Relaxed structures from a DFT study of the C11b MoSi2(110) / CsCl-type IrAl(110) junction

They can include metastable forms and reference structures, such as a clean host or a free molecule. Learned potentials proposed many of the starting structures, and made any amorphous part.

One of the parted halves (40 Mo and 80 Si atoms), relaxed in r2SCAN with the first 48 atoms held:
120
Lattice="9.0078 0 0 -0.5202 15.5982 0 0 0 33" pbc="T T F"
Si 1.091 0.645 6.5
Si 5.595 0.645 6.5
Mo 3.313 1.95 6.5
Mo 7.817 1.95 6.5
Si 1.031 3.254 6.5
Si 5.534 3.254 6.5
Si 3.213 4.545 6.5
Si 7.717 4.545 6.5
Mo 0.931 5.849 6.5
Mo 5.435 5.849 6.5
Si 3.152 7.154 6.5
Si 7.656 7.154 6.5
Si 0.831 8.444 6.5
Si 5.335 8.444 6.5
Mo 3.053 9.749 6.5
Mo 7.557 9.749 6.5
Si 0.77 11.053 6.5
Si 5.274 11.053 6.5
Si 2.953 12.344 6.5
Si 7.457 12.344 6.5
Mo 0.671 13.648 6.5
Mo 5.175 13.648 6.5
Si 2.892 14.953 6.5
Si 7.396 14.953 6.5
Mo 0 0 8.769
Mo 4.504 0 8.769
Si 2.221 1.305 8.769
Si 6.725 1.305 8.769
Si 4.404 2.595 8.769
Si 8.908 2.595 8.769
Mo 2.122 3.9 8.769
Mo 6.626 3.9 8.769
Si -0.16 5.204 8.769
Si 4.343 5.204 8.769
Si 2.022 6.494 8.769
Si 6.526 6.494 8.769
Mo -0.26 7.799 8.769
Mo 4.244 7.799 8.769
Si 1.961 9.104 8.769
Si 6.465 9.104 8.769
Si 4.144 10.394 8.769
Si 8.648 10.394 8.769
Mo 1.862 11.699 8.769
Mo 6.366 11.699 8.769
Si -0.421 13.003 8.769
Si 4.083 13.003 8.769
Si 1.762 14.294 8.769
Si 6.266 14.294 8.769
Si 1.097 0.648 11.041
Si 5.601 0.648 11.041
Mo 3.313 1.95 11.027
Mo 7.817 1.95 11.027
Si 1.024 3.251 11.041
Si 5.528 3.251 11.041
Si 3.219 4.547 11.041
Si 7.723 4.548 11.041
Mo 0.931 5.849 11.027
Mo 5.435 5.849 11.027
Si 3.146 7.151 11.041
Si 7.65 7.151 11.041
Si 0.837 8.447 11.041
Si 5.341 8.447 11.041
Mo 3.053 9.749 11.027
Mo 7.557 9.749 11.027
Si 0.764 11.05 11.041
Si 5.268 11.051 11.041
Si 2.959 12.346 11.041
Si 7.463 12.347 11.041
Mo 0.671 13.648 11.027
Mo 5.175 13.648 11.027
Si 2.886 14.95 11.041
Si 7.39 14.95 11.041
Mo 0 0 13.282
Mo 4.504 0 13.28
Si 2.225 1.306 13.327
Si 6.729 1.306 13.326
Si 4.401 2.593 13.326
Si 8.905 2.593 13.326
Mo 2.122 3.899 13.282
Mo 6.625 3.899 13.28
Si -0.157 5.206 13.326
Si 4.347 5.205 13.327
Si 2.019 6.492 13.327
Si 6.523 6.492 13.327
Mo -0.26 7.799 13.281
Mo 4.244 7.799 13.282
Si 1.965 9.105 13.326
Si 6.469 9.105 13.327
Si 4.141 10.392 13.326
Si 8.645 10.392 13.326
Mo 1.862 11.699 13.28
Mo 6.366 11.698 13.282
Si -0.417 13.004 13.327
Si 4.087 13.005 13.326
Si 1.759 14.292 13.326
Si 6.263 14.292 13.326
Mo 3.313 1.948 15.487
Mo 7.815 1.951 15.487
Mo 0.93 5.85 15.487
Mo 5.435 5.848 15.487
Mo 3.053 9.75 15.487
Mo 7.557 9.748 15.487
Mo 0.672 13.647 15.487
Mo 5.175 13.649 15.487
Si 1.06 0.64 15.573
Si 5.566 0.64 15.57
Si 1.06 3.259 15.573
Si 5.563 3.26 15.57
Si 3.182 4.539 15.573
Si 7.687 4.54 15.57
Si 3.182 7.159 15.573
Si 7.686 7.16 15.571
Si 0.802 8.439 15.571
Si 5.305 8.438 15.573
Si 0.8 11.058 15.57
Si 5.305 11.059 15.572
Si 2.924 12.339 15.569
Si 7.427 12.339 15.572
Si 2.922 14.957 15.57
Si 7.427 14.958 15.573

One of the parted halves (55 Al and 55 Ir atoms), relaxed in r2SCAN with the first 44 atoms held:
110
Lattice="9.0078 0 0 -0.5202 15.5982 0 0 0 33" pbc="T T F"
Al 8.31 0.467 24.262
Ir 5.829 1.176 24.262
Al 3.349 1.885 24.262
Ir 0.869 2.594 24.262
Al 7.396 3.303 24.262
Ir 4.916 4.012 24.262
Al 2.436 4.721 24.262
Ir -0.045 5.43 24.262
Al 6.483 6.139 24.262
Ir 4.003 6.848 24.262
Al 1.522 7.557 24.262
Ir 8.05 8.266 24.262
Al 5.569 8.975 24.262
Ir 3.089 9.684 24.262
Al 0.609 10.393 24.262
Ir 7.136 11.102 24.262
Al 4.656 11.811 24.262
Ir 2.176 12.52 24.262
Al -0.305 13.229 24.262
Ir 6.223 13.938 24.262
Al 3.742 14.647 24.262
Ir 1.262 15.356 24.262
Ir 3.806 0.467 26.374
Al 1.326 1.176 26.374
Ir 7.853 1.885 26.374
Al 5.373 2.594 26.374
Ir 2.892 3.303 26.374
Al 0.412 4.012 26.374
Ir 6.94 4.721 26.374
Al 4.459 5.43 26.374
Ir 1.979 6.139 26.374
Al 8.506 6.848 26.374
Ir 6.026 7.557 26.374
Al 3.546 8.266 26.374
Ir 1.065 8.975 26.374
Al 7.593 9.684 26.374
Ir 5.113 10.393 26.374
Al 2.632 11.102 26.374
Ir 0.152 11.811 26.374
Al 6.679 12.52 26.374
Ir 4.199 13.229 26.374
Al 1.719 13.938 26.374
Ir 8.246 14.647 26.374
Al 5.766 15.356 26.374
Al 1.326 1.176 17.823
Al 5.372 2.593 17.823
Al 0.41 4.011 17.823
Al 4.457 5.43 17.822
Al 8.504 6.848 17.823
Al 3.544 8.265 17.822
Al 7.592 9.684 17.823
Al 2.632 11.102 17.823
Al 6.679 12.52 17.823
Al 1.719 13.938 17.823
Al 5.766 15.355 17.823
Ir 3.806 0.466 18.036
Ir 7.853 1.884 18.036
Ir 2.891 3.303 18.036
Ir 6.938 4.721 18.036
Ir 1.977 6.138 18.035
Ir 6.024 7.557 18.036
Ir 1.064 8.975 18.035
Ir 5.112 10.392 18.036
Ir 0.152 11.811 18.036
Ir 4.199 13.228 18.036
Ir 8.246 14.647 18.036
Al 8.31 0.467 20.017
Al 3.349 1.885 20.016
Al 7.395 3.303 20.016
Al 2.434 4.721 20.016
Al 6.481 6.139 20.016
Al 1.521 7.557 20.016
Al 5.568 8.975 20.017
Al 0.608 10.393 20.016
Al 4.655 11.811 20.016
Al -0.305 13.229 20.017
Al 3.742 14.647 20.016
Ir 5.829 1.176 20.098
Ir 0.868 2.594 20.098
Ir 4.915 4.012 20.098
Ir -0.046 5.43 20.098
Ir 4.001 6.848 20.097
Ir 8.048 8.266 20.098
Ir 3.088 9.684 20.098
Ir 7.136 11.102 20.098
Ir 2.175 12.52 20.098
Ir 6.222 13.938 20.098
Ir 1.262 15.356 20.098
Ir 3.805 0.467 22.163
Al 1.325 1.176 22.158
Ir 7.853 1.885 22.164
Al 5.372 2.594 22.158
Ir 2.892 3.303 22.163
Al 0.411 4.012 22.158
Ir 6.939 4.721 22.164
Al 4.458 5.43 22.158
Ir 1.978 6.139 22.163
Al 8.506 6.848 22.158
Ir 6.025 7.557 22.164
Al 3.545 8.266 22.158
Ir 1.065 8.975 22.164
Al 7.592 9.684 22.158
Ir 5.112 10.393 22.164
Al 2.632 11.102 22.158
Ir 0.152 11.811 22.164
Al 6.679 12.52 22.158
Ir 4.199 13.229 22.164
Al 1.719 13.938 22.158
Ir 8.246 14.647 22.164
Al 5.766 15.356 22.158
